Relaxed surfaces of TlSbTe2 (R-3m)

Miller indices refer to the conventional cell with roughly a = 4.4 Å, c = 23.4 Å. A slab's termination, or an adsorbate's site, needn't be the most stable one. Unless it was free, the lattice is the bulk crystal's, which may come from another functional.

A (0001) slab (4 Sb, 8 Te and 4 Tl atoms), relaxed in r2SCAN+rVV10:
16
Lattice="4.4379 0 0 0 7.6868 0 0 0 30.0153" pbc="T T F"
Tl 0 7.654 7.482
Te 0 2.592 9.326
Te 2.219 6.364 9.384
Sb 2.219 1.293 10.915
Sb 0 5.137 11.266
Te 0 0.009 12.804
Te 2.219 3.817 12.849
Tl 2.219 6.473 14.912
Tl 0 2.495 15.104
Te 2.219 1.272 17.211
Te 0 5.15 17.166
Sb 2.219 3.83 18.749
Sb 0 7.675 19.101
Te 0 2.604 20.631
Te 2.219 6.376 20.689
Tl 2.219 1.314 22.534

A (0001) slab (2 Sb, 4 Te and 2 Tl atoms), relaxed in r2SCAN+rVV10 with the first 3 atoms held:
8
Lattice="4.4379 0 0 -2.219 3.8434 0 0 0 27.8335" pbc="T T F"
Sb 2.219 1.281 11.104
Te 0 0 12.826
Tl 0 2.562 15.008
Tl 0 0 7.31
Te 0 2.562 9.217
Te 2.219 1.281 16.819
Sb 0 0 18.752
Te 0 2.562 20.326

A (10-14) slab (5 Sb, 10 Te and 5 Tl atoms), relaxed in r2SCAN+rVV10:
20
Lattice="4.4379 0 0 0 9.3392 0 0 0 27.5047" pbc="T T F"
Tl 2.219 3.029 7.316
Te 0 5.59 7.3
Te 0 0.546 7.46
Sb 2.219 7.613 7.558
Sb 0 0.642 10.406
Te 2.219 7.78 10.418
Tl 0 5.227 10.537
Te 2.219 2.726 10.64
Te 0 0.417 13.556
Sb 2.219 2.561 13.752
Tl 2.219 7.23 13.752
Te 0 4.704 13.949
Te 2.219 2.396 16.865
Tl 0 9.233 16.968
Sb 0 4.48 17.098
Te 2.219 6.681 17.086
Sb 2.219 6.848 19.947
Te 0 4.575 20.045
Tl 2.219 2.093 20.188
Te 0 8.87 20.205

A (10-17) slab (12 Sb, 24 Te and 12 Tl atoms), relaxed in r2SCAN+rVV10:
48
Lattice="8.8759 0 0 -2.219 11.8904 0 0 0 29.5421" pbc="T T F"
Tl -2.206 11.864 7.441
Te -0.005 9.615 8.078
Te 4.45 9.624 8.076
Sb 6.663 7.724 8.613
Sb 2.224 7.212 8.791
Te 0.014 5.339 8.91
Te 4.422 5.334 8.92
Tl 2.216 3.05 9.585
Tl 6.67 3.051 9.775
Te 4.445 0.516 10.5
Te -0.001 0.555 10.624
Sb 0.01 10.377 10.947
Sb 4.433 10.403 10.928
Te 6.656 8.222 11.422
Te 2.221 8.204 11.491
Tl -0.016 5.737 12.182
Tl 4.454 5.721 12.188
Te 2.214 3.328 12.968
Te 6.667 3.336 13.039
Sb 4.451 1.251 13.44
Sb -0.021 1.253 13.639
Te 0.005 11.055 14
Te 4.429 11.063 14.003
Tl 6.666 8.715 14.729
Tl 2.21 8.678 14.813
Te -0.005 6.338 15.542
Te 4.447 6.33 15.539
Sb 2.24 4.249 15.903
Sb 6.644 4.25 16.102
Te 4.428 2.165 16.503
Te 0.005 2.174 16.575
Tl 0.016 11.656 17.361
Tl 4.421 11.671 17.354
Te 2.22 9.17 18.12
Te 6.655 9.189 18.052
Sb -0.01 7.016 18.595
Sb 4.443 6.989 18.615
Te 2.22 4.947 18.919
Te 6.65 4.985 19.042
Tl 4.425 2.451 19.767
Tl 0.003 2.452 19.957
Te 2.205 0.163 20.633
Te 6.673 0.168 20.623
Sb 6.652 10.181 20.751
Sb 2.213 9.668 20.929
Te 0.005 7.777 21.464
Te 4.426 7.768 21.466
Tl 2.206 5.529 22.101

A (21-34) slab (8 Sb, 16 Te and 8 Tl atoms), relaxed in r2SCAN+rVV10:
32
Lattice="8.2173 0 0 2.3968 11.4945 0 0 0 24.3802" pbc="T T F"
Te 5.237 2.27 7.336
Te 2.822 8.002 7.273
Tl 9.444 10.851 7.329
Sb 4.223 5.074 7.611
Te 1.6 0.491 8.56
Tl 8.059 3.361 8.579
Te 6.492 6.34 8.72
Sb 4.914 9.186 8.799
Sb 4.156 1.596 9.921
Te 2.862 4.535 10.036
Tl 9.453 7.467 9.964
Te 7.781 10.396 10.156
Tl 0.084 0.084 11.407
Te 6.532 2.912 11.458
Sb 5.336 5.592 11.52
Te 4.026 8.602 11.473
Te 2.884 1.122 12.922
Te 7.787 6.926 12.908
Sb 6.477 9.936 12.86
Tl 1.115 3.95 12.973
Te 4.031 5.132 14.224
Te 8.95 10.993 14.344
Tl 2.36 8.061 14.416
Sb 5.26 2.438 14.459
Sb 6.898 6.342 15.582
Te 5.321 9.188 15.66
Tl 1.357 0.673 15.801
Te 7.816 3.542 15.82
Sb 7.59 10.455 16.769
Te 4.179 1.764 17.044
Tl 2.368 4.678 17.051
Te 8.99 7.527 17.107

A (01-18) slab (14 Sb, 28 Te and 14 Tl atoms), relaxed in r2SCAN+rVV10:
56
Lattice="8.8759 0 0 0 12.8842 0 0 0 30.7033" pbc="T T F"
Tl 4.427 0.985 7.273
Te 4.439 4.116 7.511
Te 8.874 4.185 7.497
Sb 0.004 6.955 7.84
Sb 2.323 4.055 9.545
Sb 6.544 4.072 9.549
Te 2.275 7.159 9.509
Te 6.594 7.159 9.508
Tl 2.177 10.544 9.537
Tl 6.701 10.547 9.545
Te 2.179 1.032 9.63
Te 6.699 1.031 9.627
Sb 4.456 0.968 11.659
Te 4.435 4.062 11.748
Te 0.004 4.024 11.828
Te 4.438 10.725 11.832
Sb 8.859 1.078 11.859
Tl 8.87 7.361 11.918
Te 0.003 10.719 11.919
Tl 4.451 7.392 12.057
Te 2.242 0.937 13.912
Te 6.63 0.929 13.905
Sb 6.674 10.815 14.146
Sb 2.193 10.86 14.098
Tl 6.682 4.295 14.23
Tl 2.193 4.309 14.263
Te 2.217 7.668 14.521
Te 6.656 7.664 14.51
Te 0.002 10.893 16.182
Te 4.439 10.897 16.193
Tl 0.025 1.368 16.44
Tl 4.413 1.382 16.473
Sb 0.026 7.702 16.605
Sb 4.421 7.746 16.558
Te 4.464 4.748 16.798
Te 8.853 4.74 16.791
Tl 6.643 11.169 18.647
Sb 2.236 4.599 18.844
Te 2.216 7.842 18.784
Tl 2.225 11.2 18.785
Te 2.215 1.653 18.875
Te 6.657 7.836 18.871
Te 6.66 1.615 18.956
Sb 6.639 4.709 19.044
Te 0.04 4.645 21.074
Te 4.395 4.646 21.077
Sb 4.551 1.605 21.154
Sb 8.772 1.622 21.159
Tl 0.042 8.017 21.166
Tl 4.394 8.014 21.158
Te 4.501 11.402 21.196
Te 8.82 11.402 21.194
Sb 2.215 11.606 22.864
Te 2.221 1.492 23.206
Te 6.655 1.561 23.192
Tl 6.668 4.692 23.431
